Relaxed structures from a DFT study of an O vacancy near the interface of SiO2 on GaN(1-100)

They can include metastable forms and reference structures, such as a clean host or a free molecule. Learned potentials proposed many of the starting structures, and made any amorphous part.

A periodic cell (Ga80H4N80O69Si35, charge +2), relaxed in HSE06:
268
Lattice="12.7344 0 0 0 10.3688 0 -0.7418 0.9081 25.2844" pbc="T T T"
N 10.947 4.738 0.396
Ga 10.956 2.781 0.633
N 4.613 4.84 0.599
Ga 1.439 2.826 0.746
Ga 4.617 2.858 0.744
N 7.759 4.582 0.653
N 1.44 4.763 0.687
Ga 10.983 7.917 0.729
Ga 7.788 7.98 0.702
Ga 1.455 8.052 0.727
N 10.912 9.883 0.71
N 1.449 10.069 0.669
N 7.778 9.967 0.834
Ga 7.784 2.671 0.865
Ga 4.619 8.024 0.907
N 4.661 9.976 0.862
Ga 9.37 5.351 1.54
Ga 12.528 5.425 1.501
Ga 12.554 0.274 1.625
N 12.544 2.213 1.605
Ga 6.221 5.39 1.644
Ga 3.019 5.466 1.622
N 9.381 7.305 1.636
N 12.609 7.382 1.621
Ga 3.033 0.299 1.744
N 3.027 2.239 1.683
N 6.157 2.191 1.75
N 9.438 2.159 1.698
N 6.237 7.341 1.707
N 2.984 7.411 1.73
Ga 9.373 0.227 1.754
Ga 6.215 0.257 1.824
N 3.008 4.804 3.442
N 9.382 4.77 3.401
N 12.538 4.794 3.36
N 12.558 9.968 3.429
Ga 9.396 2.822 3.52
Ga 12.542 2.839 3.464
Ga 3.008 2.854 3.525
N 6.19 4.781 3.472
Ga 9.381 7.962 3.493
Ga 12.571 8.003 3.482
N 9.381 9.924 3.523
N 2.998 9.977 3.517
Ga 6.186 2.835 3.567
Ga 2.99 8.018 3.562
Ga 6.212 7.983 3.553
N 6.197 9.94 3.583
Ga 10.981 0.224 4.421
Ga 1.393 0.251 4.419
N 1.395 2.205 4.385
N 4.586 2.191 4.435
N 7.801 2.179 4.421
N 10.982 2.179 4.409
Ga 1.39 5.426 4.366
Ga 4.592 5.43 4.411
Ga 7.8 5.407 4.395
Ga 10.97 5.416 4.362
N 1.396 7.376 4.435
N 4.593 7.377 4.436
N 7.805 7.352 4.433
N 10.987 7.366 4.396
Ga 4.588 0.239 4.468
Ga 7.8 0.222 4.471
Ga 1.39 2.832 6.241
N 1.387 4.785 6.197
N 4.586 4.784 6.231
N 7.788 4.774 6.221
N 10.959 4.78 6.197
N 1.393 9.967 6.232
N 10.97 9.956 6.237
Ga 4.585 2.831 6.273
Ga 7.789 2.822 6.269
Ga 10.96 2.826 6.253
Ga 1.397 8.011 6.284
Ga 4.579 8.008 6.29
Ga 7.786 7.999 6.281
Ga 10.978 8.001 6.26
N 4.575 9.959 6.269
N 7.783 9.952 6.275
N 2.981 2.188 7.141
Ga 2.978 5.422 7.146
N -0.193 2.187 7.157
N 6.189 2.185 7.153
N 9.377 2.186 7.178
Ga -0.197 5.419 7.16
Ga 6.191 5.416 7.154
Ga 9.378 5.412 7.163
N -0.178 7.371 7.209
N 2.983 7.375 7.204
N 6.177 7.367 7.171
N 9.389 7.363 7.163
Ga -0.186 10.6 7.179
Ga 2.978 10.603 7.177
Ga 6.175 10.598 7.174
Ga 9.381 10.599 7.176
Ga -0.209 2.829 8.996
Ga 2.976 2.826 8.977
Ga 6.183 2.83 8.992
Ga 9.361 2.828 9.03
N -0.211 4.785 8.992
N 2.968 4.784 8.967
N 6.187 4.782 8.978
N 9.369 4.776 8.994
Ga 6.158 8.007 9.018
Ga 9.383 8.009 9.002
N -0.194 9.958 8.996
N 2.97 9.96 8.992
N 6.159 9.956 8.984
N 9.366 9.965 8.994
Ga -0.168 8.009 9.072
Ga 2.972 8.016 9.069
N 1.383 2.17 9.869
N 4.582 2.173 9.856
N 7.758 2.202 9.941
Ga 1.382 5.445 9.908
Ga 4.576 5.432 9.866
Ga 7.78 5.4 9.931
N 7.776 7.353 9.864
Ga 1.392 10.573 9.943
Ga 4.564 10.583 9.914
Ga 7.749 10.616 9.883
Ga 10.957 10.607 9.918
N 10.951 2.199 9.954
Ga 10.94 5.405 9.963
N 4.565 7.381 9.979
N 10.963 7.359 9.952
N 1.414 7.39 10.075
Ga 4.565 2.838 11.655
Ga 1.379 2.86 11.655
N 1.358 4.82 11.711
N 4.577 4.791 11.658
Ga 7.767 8.031 11.653
N 4.532 9.948 11.727
N 7.723 9.974 11.676
N 10.952 9.958 11.725
Ga 7.727 2.83 11.803
Ga 10.954 2.847 11.805
N 7.789 4.771 11.777
N 10.906 4.795 11.819
Ga 10.952 8.01 11.771
N 1.389 9.93 11.76
Ga 4.574 8.014 11.851
Ga 1.413 8.008 12.011
N 2.964 2.229 12.519
N 9.343 2.144 12.645
Ga 2.991 5.389 12.616
Ga 6.154 5.374 12.641
N 6.244 7.329 12.618
N 9.316 7.427 12.645
Ga 9.327 10.578 12.597
N 6.106 2.133 12.699
N -0.155 2.154 12.668
Ga -0.208 5.374 12.749
Ga 6.134 10.538 12.666
Ga -0.197 10.555 12.694
Ga 2.966 10.618 12.717
Ga 9.325 5.45 12.8
N -0.247 7.33 12.885
N 3.086 7.33 13.084
H 9.345 2.417 13.627
O 2.953 4.453 14.133
Si 2.943 2.87 14.161
O 6.013 4.403 14.165
O 6.064 9.537 14.19
O 9.164 9.771 14.191
H 2.87 10.318 14.201
Si 0.088 2.795 14.295
Si 5.791 2.833 14.297
O -0.162 4.371 14.263
Si 6.35 7.97 14.264
Si 9.207 8.178 14.255
O -0.259 9.629 14.258
Si 12.136 8.088 14.477
O 9.278 5.098 14.588
O 4.318 2.344 14.81
O 1.563 2.351 14.824
Si 3.586 7.405 14.859
O 7.812 7.623 14.895
O 10.603 7.742 14.926
O 5.181 7.091 14.957
O 11.784 1.985 15.21
O 6.737 2.165 15.394
O 3.518 8.863 15.598
O 0.19 7.409 15.702
O 2.852 6.371 15.868
Si 9.225 4.782 16.155
O 10.32 3.659 16.498
O 7.827 4.142 16.62
Si 11.258 2.395 16.665
Si 7.103 2.745 16.85
O 9.435 5.973 17.241
Si 3.795 9.158 17.166
O 10.509 1.091 17.253
Si 0.054 7.633 17.303
O 7.907 1.477 17.424
Si 2.725 6.413 17.49
O 0.289 9.215 17.547
O 2.7 10.255 17.627
O -0.306 2.827 17.678
O 5.211 9.746 17.712
O 5.96 3.089 17.933
O 1.192 6.672 17.922
O 3.607 7.719 17.93
O 11.418 7.324 18.058
Si 9.243 1.225 18.227
O 3.193 5.076 18.272
Si 10.052 6.659 18.547
Si 1.353 9.974 18.463
O 0.796 0.937 19.117
Si 0.234 2.429 19.133
O 9.126 10.263 19.098
O 9.474 2.541 19.16
O 8.99 7.714 19.159
Si 5.558 9.98 19.287
Si 5.575 2.674 19.436
O 3.974 2.838 19.489
O 1.397 3.464 19.459
Si 2.887 4.027 19.477
O 5.953 1.125 19.682
O 1.705 8.979 19.683
O 6.812 9.056 19.708
Si 8.407 9.032 19.814
O 10.392 5.759 19.874
O 4.28 9.594 20.196
O 11.831 2.437 20.294
Si 10.253 2.548 20.564
O 6.36 3.533 20.602
Si 2.981 8.759 20.606
O 3.292 7.219 20.779
O 3.032 4.685 20.939
O 8.074 5.578 21.083
Si 9.68 5.354 21.266
O 5.411 5.863 21.268
O 9.544 1.33 21.358
O 8.779 9.18 21.446
O 9.933 3.792 21.499
Si 6.666 4.87 21.47
Si 3.817 5.927 21.532
O 2.487 9.278 22.054
Si 9.296 10.442 22.254
O 10.338 6.012 22.627
O 6.791 4.686 23.101
O 3.418 5.949 23.112
O 0.417 10.81 23.138
Si 1.573 9.636 23.249
O 10.551 10.429 23.287
O 8.318 10.98 23.655
O 5.444 11.02 23.869
O 8.305 6.666 23.978
O 2.556 10.979 23.966
Si 9.914 6.552 24.097
O 5.676 6.796 24.089
Si 6.954 5.85 24.209
O 1.016 8.541 24.247
Si 9.952 1.052 24.418
Si 0.973 1.335 24.368
O 10.194 2.606 24.402
O 0.798 2.89 24.387
Si 4.091 6.679 24.366
O 10.504 7.994 24.411
Si 6.897 1.109 24.488
Si 4.04 1.172 24.54
O 3.916 2.751 24.503
O 3.644 8.2 24.547
H 7.067 8.749 24.456
O 7.074 2.669 24.571
H 0.74 5.98 24.999

A periodic cell (Ga80H4N80O69Si35, charge +1, net moment 1 μB), relaxed in HSE06:
268
Lattice="12.7344 0 0 0 10.3688 0 -0.7418 0.9081 25.2844" pbc="T T T"
N 10.898 4.709 0.43
Ga 10.874 2.74 0.615
N 4.569 4.818 0.59
Ga 1.364 2.792 0.723
N 7.723 4.595 0.692
N 1.385 4.738 0.68
Ga 10.927 7.936 0.665
Ga 1.395 8.025 0.716
Ga 7.729 7.996 0.72
N 10.815 9.89 0.665
N 1.371 10.034 0.652
Ga 4.552 2.838 0.757
Ga 7.698 2.681 0.923
Ga 4.568 8.009 0.91
N 4.579 9.964 0.901
N 7.659 9.968 0.922
Ga 12.471 5.412 1.496
Ga 12.442 0.242 1.566
N 12.475 2.188 1.593
Ga 2.969 5.447 1.607
Ga 9.334 5.357 1.556
N 9.344 7.306 1.631
N 12.545 7.37 1.608
Ga 9.308 0.2 1.74
Ga 2.945 0.282 1.741
N 9.361 2.145 1.712
N 2.946 2.224 1.687
Ga 6.17 5.387 1.654
N 6.176 7.331 1.729
N 2.928 7.391 1.728
N 6.063 2.199 1.81
Ga 6.126 0.262 1.87
Ga 12.487 2.821 3.443
N 2.964 4.794 3.441
N 9.337 4.764 3.419
N 12.494 4.781 3.362
N 12.499 9.961 3.408
Ga 2.947 2.843 3.521
Ga 9.342 2.812 3.52
N 6.141 4.782 3.491
Ga 9.34 7.961 3.481
Ga 12.517 7.997 3.461
N 9.329 9.92 3.535
N 2.936 9.967 3.524
Ga 6.119 2.838 3.602
Ga 2.937 8.007 3.555
Ga 6.159 7.981 3.562
N 6.129 9.934 3.628
Ga 1.327 0.242 4.404
Ga 10.931 0.216 4.409
N 1.336 2.197 4.387
N 7.746 2.176 4.438
N 10.931 2.173 4.411
Ga 1.343 5.418 4.356
Ga 4.542 5.427 4.414
Ga 7.758 5.407 4.399
Ga 10.929 5.409 4.362
N 1.343 7.369 4.432
N 4.538 7.373 4.448
N 7.762 7.352 4.437
N 10.943 7.359 4.399
Ga 4.521 0.234 4.481
Ga 7.751 0.217 4.474
N 4.516 2.187 4.459
Ga 1.349 2.828 6.234
Ga 10.922 2.822 6.246
N 1.355 4.782 6.197
N 4.551 4.784 6.243
N 7.752 4.774 6.233
N 10.925 4.777 6.204
N 1.353 9.964 6.23
N 10.934 9.953 6.237
Ga 4.54 2.831 6.283
Ga 7.75 2.821 6.273
Ga 1.359 8.009 6.274
Ga 4.54 8.006 6.294
Ga 7.752 7.999 6.279
Ga 10.943 7.999 6.251
N 4.532 9.957 6.287
N 7.746 9.951 6.287
N 2.938 2.187 7.149
Ga 2.944 5.423 7.147
N 6.15 2.186 7.165
N 9.339 2.185 7.182
N 12.503 2.184 7.155
Ga 6.158 5.417 7.161
Ga 9.345 5.411 7.163
Ga 12.507 5.418 7.154
N -0.212 7.37 7.21
N 2.943 7.375 7.21
N 6.143 7.367 7.179
N 9.356 7.363 7.168
Ga 2.935 10.601 7.178
Ga 6.139 10.598 7.177
Ga 9.348 10.597 7.174
Ga 12.511 10.598 7.172
Ga -0.234 2.83 8.986
Ga 2.954 2.829 8.975
Ga 6.159 2.833 8.998
Ga 9.333 2.828 9.027
N -0.227 4.786 8.989
N 2.95 4.787 8.972
N 6.167 4.786 8.995
N 9.346 4.778 9
Ga 6.139 8.008 9.02
Ga 9.364 8.009 9.001
N -0.215 9.958 8.996
N 2.948 9.962 8.998
N 6.138 9.958 8.992
N 9.344 9.965 8.998
Ga -0.189 8.011 9.066
Ga 2.949 8.018 9.069
N 1.36 2.172 9.857
N 4.56 2.178 9.865
N 10.925 2.196 9.939
Ga 1.364 5.449 9.906
Ga 4.554 5.434 9.877
Ga 7.764 5.401 9.944
N 7.759 7.353 9.87
Ga 1.37 10.576 9.939
Ga 4.544 10.587 9.916
Ga 7.73 10.62 9.884
Ga 10.937 10.605 9.917
N 7.733 2.207 9.954
Ga 10.925 5.408 9.952
N 4.544 7.384 9.983
N 10.946 7.363 9.956
N 1.392 7.393 10.078
Ga 1.372 2.869 11.633
Ga 4.554 2.843 11.665
N 1.357 4.83 11.71
N 4.564 4.798 11.675
Ga 7.771 8.035 11.655
N 4.529 9.953 11.732
N 7.717 9.978 11.678
N 10.945 9.955 11.728
Ga 7.712 2.833 11.82
Ga 10.937 2.848 11.778
N 7.789 4.776 11.805
N 10.907 4.796 11.798
Ga 4.574 8.019 11.849
Ga 10.956 8.009 11.777
N 1.38 9.928 11.756
Ga 1.407 8.01 12.013
N 2.948 2.228 12.508
N -0.167 2.148 12.608
N 9.336 2.146 12.641
Ga 2.981 5.397 12.643
N 6.248 7.333 12.617
Ga 9.322 10.581 12.597
N 6.09 2.139 12.725
Ga -0.215 5.375 12.743
Ga 6.145 5.377 12.655
N 9.322 7.429 12.652
Ga -0.203 10.548 12.691
Ga 6.13 10.545 12.67
Ga 2.954 10.618 12.71
Ga 9.35 5.451 12.806
N -0.244 7.328 12.905
N 3.096 7.352 13.091
H 9.368 2.414 13.624
O 2.889 4.439 14.147
Si 0.047 2.773 14.231
Si 2.894 2.855 14.153
O -0.159 4.353 14.24
O 5.973 4.408 14.179
O 6.097 9.542 14.192
O 9.161 9.777 14.192
H 2.859 10.307 14.192
Si 5.749 2.838 14.329
Si 6.376 7.973 14.26
Si 9.223 8.184 14.26
O -0.224 9.623 14.265
Si 12.156 8.086 14.51
O 9.543 5.102 14.585
O 1.508 2.294 14.77
O 4.269 2.341 14.811
Si 3.623 7.465 14.857
O 7.832 7.605 14.891
O 10.615 7.772 14.944
O 5.207 7.101 14.954
O 11.649 1.976 15.057
O 6.662 2.174 15.449
O 3.611 8.919 15.614
O 0.191 7.401 15.747
O 2.881 6.43 15.847
Si 9.405 4.781 16.15
O 7.943 4.182 16.422
Si 11.408 2.38 16.595
O 10.443 3.638 16.626
Si 7.301 2.775 16.796
O 8.275 1.56 17.149
Si 3.898 9.201 17.191
O 0.086 2.783 17.252
O 9.594 5.935 17.27
O 10.822 1.125 17.414
Si 0.143 7.597 17.362
Si 2.837 6.441 17.473
O 0.427 9.173 17.59
O 2.81 10.307 17.653
O 5.333 9.707 17.772
O 1.3 6.62 17.934
O 3.666 7.765 17.929
O 6.36 3.106 18.052
Si 9.404 1.154 18.183
O 3.472 5.144 18.191
O 11.541 7.279 18.177
Si 1.454 10.014 18.484
Si 10.17 6.571 18.628
Si 0.471 2.543 18.797
O 9.121 10.075 18.753
O 0.827 0.996 19.049
O 1.704 3.471 19.126
O 9.06 7.579 19.204
O 9.444 2.293 19.335
Si 3.158 4.042 19.343
O 4.219 2.838 19.369
Si 5.716 9.91 19.353
Si 5.809 2.619 19.474
O 6.141 1.061 19.673
O 11.993 2.984 19.748
O 1.83 9.069 19.734
O 6.958 8.991 19.817
Si 8.575 8.982 19.782
O 10.494 5.633 19.934
O 4.415 9.582 20.261
Si 10.633 2.465 20.419
Si 3.1 8.757 20.645
O 6.448 3.418 20.742
O 3.415 7.205 20.742
O 3.185 4.658 20.833
O 10.918 1.002 21.005
O 8.21 5.365 21.128
O 9.221 9.305 21.247
Si 9.808 5.128 21.316
O 5.534 5.809 21.274
O 10.142 3.556 21.494
Si 6.762 4.785 21.541
Si 3.93 5.899 21.494
Si 10.616 9.989 21.782
O 2.578 9.197 22.11
O 10.366 5.811 22.713
O 3.462 5.918 23.059
O 0.429 10.738 23.079
O 6.844 4.668 23.168
Si 1.602 9.58 23.254
O 10.539 10.478 23.333
O 5.355 10.974 23.925
O 8.173 11.073 23.858
O 8.306 6.668 23.995
O 2.507 10.929 23.992
Si 9.911 6.488 24.119
O 5.662 6.773 24.096
Si 6.956 5.855 24.25
O 1 8.499 24.245
Si 9.709 1.052 24.312
Si 0.899 1.277 24.343
O 10.047 2.614 24.39
O 0.714 2.834 24.367
Si 4.075 6.647 24.353
O 10.54 7.923 24.397
O 3.78 2.727 24.525
H 6.999 8.731 24.486
Si 6.793 1.131 24.565
Si 3.973 1.154 24.575
O 3.611 8.16 24.555
O 6.722 2.704 24.664
H 0.68 5.966 24.996

A periodic cell (Ga80H4N80O69Si35), relaxed in HSE06:
268
Lattice="12.7344 0 0 0 10.3688 0 -0.7418 0.9081 25.2844" pbc="T T T"
N 10.895 4.71 0.424
Ga 10.908 2.736 0.602
N 4.574 4.839 0.643
Ga 1.38 8.066 0.564
N 1.463 10.059 0.589
Ga 1.411 2.809 0.71
N 7.715 4.617 0.704
N 1.396 4.76 0.68
Ga 10.93 7.945 0.651
Ga 7.738 8.025 0.697
N 10.85 9.9 0.657
Ga 4.594 2.882 0.811
Ga 4.543 8.056 0.788
N 4.621 10.012 0.825
Ga 7.733 2.702 0.945
N 7.698 9.994 0.907
Ga 12.522 0.249 1.497
Ga 9.339 5.37 1.549
Ga 12.483 5.437 1.474
N 12.514 2.198 1.58
Ga 2.967 5.492 1.598
N 9.342 7.319 1.628
N 12.552 7.39 1.579
Ga 9.347 0.22 1.727
Ga 2.986 0.287 1.689
N 2.988 2.238 1.698
N 9.405 2.164 1.729
Ga 6.172 5.431 1.656
N 2.905 7.435 1.652
N 6.153 7.375 1.679
Ga 6.146 0.271 1.835
N 6.116 2.21 1.837
Ga 12.515 2.831 3.42
N 2.975 4.819 3.437
N 9.353 4.781 3.421
N 12.509 4.795 3.351
Ga 12.537 8.014 3.418
N 12.534 9.98 3.374
Ga 9.376 2.828 3.524
Ga 2.974 2.861 3.512
N 6.158 4.807 3.497
Ga 2.94 8.031 3.489
Ga 6.159 8.004 3.519
Ga 9.354 7.977 3.466
N 9.355 9.935 3.528
N 2.969 9.988 3.496
Ga 6.154 2.857 3.61
N 6.152 9.954 3.609
Ga 1.356 5.435 4.342
Ga 10.951 5.426 4.348
Ga 10.969 0.228 4.38
Ga 1.358 0.255 4.371
N 1.362 2.213 4.383
N 7.78 2.192 4.449
N 10.966 2.186 4.412
Ga 4.552 5.448 4.402
Ga 7.774 5.427 4.392
N 1.359 7.387 4.409
N 4.539 7.394 4.417
N 7.765 7.372 4.417
N 10.963 7.376 4.385
Ga 7.774 0.232 4.454
Ga 4.543 0.251 4.457
N 4.543 2.207 4.462
Ga 1.371 2.84 6.221
Ga 10.95 2.833 6.238
N 1.372 4.796 6.194
N 4.567 4.8 6.24
N 7.77 4.789 6.233
N 10.946 4.79 6.2
Ga 1.378 8.022 6.246
Ga 10.964 8.012 6.23
N 1.377 9.978 6.212
N 10.96 9.967 6.222
Ga 4.561 2.846 6.277
Ga 7.775 2.834 6.272
Ga 4.551 8.021 6.262
Ga 7.765 8.013 6.255
N 4.553 9.972 6.273
N 7.767 9.965 6.276
N 2.958 2.199 7.149
Ga -0.208 5.429 7.148
Ga 2.959 5.436 7.139
N -0.206 2.195 7.157
N 6.171 2.199 7.166
N 9.366 2.195 7.182
Ga 6.173 5.43 7.152
Ga 9.366 5.423 7.153
N -0.191 7.382 7.201
N 2.959 7.388 7.199
N 6.154 7.381 7.163
N 9.374 7.376 7.152
Ga -0.197 10.607 7.157
Ga 2.956 10.612 7.162
Ga 6.158 10.609 7.161
Ga 9.373 10.607 7.155
Ga -0.211 2.836 8.983
Ga 2.972 2.837 8.971
Ga 6.177 2.841 8.994
Ga 9.356 2.834 9.021
N -0.208 4.794 8.992
N 2.966 4.796 8.972
N 6.182 4.795 8.992
N 9.366 4.785 8.996
Ga 6.154 8.016 9.002
Ga 9.383 8.016 8.983
N -0.192 9.966 8.989
N 2.967 9.971 8.991
N 6.156 9.966 8.982
N 9.367 9.972 8.987
Ga -0.168 8.017 9.054
Ga 2.967 8.025 9.056
N 1.382 2.179 9.864
N 4.578 2.186 9.869
N 10.947 2.2 9.941
Ga 4.57 5.439 9.876
Ga 7.782 5.405 9.935
Ga 1.383 5.454 9.91
N 7.777 7.359 9.855
N 10.965 7.367 9.948
Ga 1.391 10.581 9.937
Ga 4.563 10.594 9.906
Ga 7.75 10.623 9.87
Ga 10.959 10.608 9.907
N 7.753 2.211 9.95
Ga 10.942 5.412 9.952
N 4.561 7.39 9.977
N 1.412 7.4 10.078
Ga 1.394 2.868 11.642
Ga 7.79 8.032 11.639
Ga 4.571 2.843 11.67
N 1.379 4.832 11.72
N 4.577 4.801 11.68
N 4.548 9.957 11.725
N 7.738 9.977 11.667
N 10.965 9.951 11.722
Ga 7.73 2.832 11.813
Ga 10.958 2.847 11.778
N 7.804 4.774 11.796
N 10.921 4.795 11.806
Ga 4.592 8.023 11.841
Ga 10.973 8.003 11.77
N 1.401 9.931 11.76
Ga 1.427 8.012 12.014
N 2.968 2.222 12.522
N -0.147 2.144 12.614
N 9.354 2.144 12.637
N 6.269 7.329 12.6
N 9.336 7.419 12.644
Ga 9.341 10.58 12.586
N 6.111 2.135 12.727
Ga -0.197 5.365 12.749
Ga 3.002 5.411 12.659
Ga 6.163 5.372 12.651
Ga -0.187 10.543 12.692
Ga 6.152 10.541 12.661
Ga 2.978 10.61 12.718
Ga 9.356 5.438 12.817
N -0.227 7.32 12.903
N 3.123 7.372 13.104
H 9.382 2.413 13.621
Si 0.057 2.759 14.245
Si 2.915 2.857 14.163
O -0.168 4.337 14.249
O 2.905 4.441 14.155
O 6.013 4.4 14.178
Si 6.394 7.958 14.244
Si 9.233 8.18 14.248
O 6.114 9.527 14.178
O 9.176 9.772 14.181
H 2.908 10.264 14.2
Si 5.78 2.832 14.335
O -0.21 9.607 14.264
Si 12.163 8.072 14.508
O 9.462 5.038 14.6
O 1.527 2.298 14.78
O 4.294 2.349 14.818
O 5.237 7.059 14.927
Si 3.667 7.486 14.884
O 7.848 7.598 14.882
O 10.619 7.755 14.93
O 11.669 1.928 15.055
O 6.692 2.161 15.453
O 3.761 8.906 15.704
O 2.865 6.459 15.829
O 0.167 7.373 15.753
Si 9.372 4.718 16.172
O 7.917 4.143 16.543
Si 11.38 2.299 16.596
O 10.399 3.547 16.596
Si 7.279 2.712 16.849
O 8.252 1.494 17.196
O 0.046 2.713 17.267
O 9.639 5.882 17.261
Si 3.96 9.137 17.316
O 10.782 1.038 17.402
Si 0.12 7.584 17.37
Si 2.808 6.405 17.458
O 0.445 9.159 17.555
O 2.86 10.282 17.648
O 1.268 6.581 17.919
O 3.669 7.677 17.966
O 6.292 2.96 18.084
O 3.437 5.077 18.119
O 5.335 9.577 18.077
Si 9.389 1.088 18.223
O 11.511 7.299 18.203
Si 1.493 9.977 18.456
Si 10.14 6.554 18.635
Si 0.468 2.49 18.807
O 9.075 10.04 18.844
O 0.862 0.95 19.047
O 1.678 3.453 19.103
O 8.963 7.53 19.149
Si 3.122 4.044 19.334
O 9.473 2.233 19.361
O 4.171 2.837 19.434
Si 5.752 2.568 19.545
O 1.892 8.971 19.63
Si 5.672 9.844 19.671
O 12.004 2.927 19.773
O 6.051 1.029 19.868
O 10.454 5.621 19.947
Si 8.64 8.916 19.896
O 7.02 9.032 20.145
Si 10.658 2.386 20.457
O 4.326 9.579 20.571
O 6.415 3.428 20.752
O 3.109 4.756 20.772
Si 2.9 8.821 20.866
O 10.977 0.912 20.998
O 3.321 7.298 21.052
O 8.186 5.322 21.172
O 5.485 5.827 21.22
O 9.629 9.047 21.204
Si 9.788 5.081 21.332
O 10.146 3.508 21.494
Si 6.702 4.799 21.549
Si 3.89 5.908 21.549
Si 10.897 9.896 21.849
O 1.909 9.247 22.064
O 10.358 5.772 22.719
Si 0.418 9.409 22.721
O 3.515 5.745 23.127
O 0.29 11.012 23.086
O 6.695 4.695 23.171
O 10.53 10.422 23.338
O 2.631 0.895 23.845
O 8.215 11.056 23.834
O 5.431 11.08 23.894
O 8.271 6.605 23.951
Si 9.875 6.466 24.111
O 5.629 6.832 24.15
O 0.449 8.539 24.09
Si 9.747 1.044 24.297
Si 1.109 1.336 24.26
Si 6.898 5.863 24.26
O 10.094 2.606 24.377
O 0.841 2.902 24.386
Si 4.039 6.609 24.376
O 10.432 7.924 24.376
Si 6.863 1.179 24.55
Si 4.032 1.306 24.504
O 3.451 8.081 24.512
H 7.047 8.74 24.468
O 4.077 2.897 24.556
O 6.952 2.75 24.666
H 0.687 5.982 24.992
